Relaxed structures from a DFT study of these cases:
- perovskite BaTiO3 with 6 Ca for Ba in 8 formula units; one quasi-random cell, stress-free
- perovskite CaTiO3; stress-free

They can include metastable forms, forms that only their symmetry keeps from distorting, and reference structures, such as a clean host or a free molecule. Many lattices were held, and may come from another functional. Learned potentials proposed many of the starting structures, and made any amorphous part.

A crystal, started in the perovskite structure (BaCa3Ti4O12), loosely relaxed in PBEsol with the lattice free:
{"group": "P4_2mc", "cell": {"a": 7.686, "c": 7.807}, "sites": [["Ba", "2b", 0.5, 0.5, 0.014], ["Ca", "2a", 0, 0, 0.4891], ["Ca", "2c", 0, 0.5, 0.0077], ["Ca", "2c", 0, 0.5, 0.5609], ["O", "4d", 0, 0.2108, 0.2103], ["O", "4d", 0, 0.2723, 0.7938], ["O", "4e", 0.2214, 0.5, 0.2164], ["O", "4e", 0.2596, 0.5, 0.7714], ["O", "8f", 0.2065, 0.278, 0.4974], ["Ti", "8f", 0.2404, 0.2497, 0.2663]]}

A crystal, started in the perovskite structure (BaCa3Ti4O12), relaxed in PBEsol with the lattice free:
{"group": "P4_2mc", "cell": {"a": 7.691, "c": 7.819}, "sites": [["Ba", "2b", 0.5, 0.5, 0.4918], ["Ca", "2a", 0, 0, 0.0229], ["Ca", "2c", 0, 0.5, 0.0502], ["Ca", "2c", 0, 0.5, 0.5058], ["O", "4d", 0, 0.2162, 0.2744], ["O", "4d", 0, 0.2616, 0.6889], ["O", "4e", 0.2204, 0.5, 0.2731], ["O", "4e", 0.2559, 0.5, 0.715], ["O", "8f", 0.2064, 0.2796, 0.99], ["Ti", "8f", 0.2384, 0.2499, 0.7604]]}

A crystal, started in the perovskite structure (BaCa3Ti4O12), relaxed in r2SCAN+rVV10 with the lattice free:
{"group": "P4_2mc", "cell": {"a": 7.71, "c": 7.816}, "sites": [["Ba", "2b", 0.5, 0.5, 0.4928], ["Ca", "2a", 0, 0, 0.0209], ["Ca", "2c", 0, 0.5, 0.0466], ["Ca", "2c", 0, 0.5, 0.5046], ["O", "4d", 0, 0.2176, 0.2753], ["O", "4d", 0, 0.2606, 0.6908], ["O", "4e", 0.2212, 0.5, 0.2722], ["O", "4e", 0.2538, 0.5, 0.7163], ["O", "8f", 0.2066, 0.2782, 0.9903], ["Ti", "8f", 0.2383, 0.2494, 0.76]]}

A crystal, started in the perovskite structure (BaCa3Ti4O12), relaxed in LDA with the lattice free:
{"group": "P4_2mc", "cell": {"a": 7.629, "c": 7.698}, "sites": [["Ba", "2b", 0.5, 0.5, 0.4904], ["Ca", "2a", 0, 0, 0.0223], ["Ca", "2c", 0, 0.5, 0.0468], ["Ca", "2c", 0, 0.5, 0.5045], ["O", "4d", 0, 0.2132, 0.2768], ["O", "4d", 0, 0.2627, 0.6883], ["O", "4e", 0.2181, 0.5, 0.274], ["O", "4e", 0.2561, 0.5, 0.7156], ["O", "8f", 0.206, 0.2799, 0.9923], ["Ti", "8f", 0.2386, 0.2491, 0.7582]]}
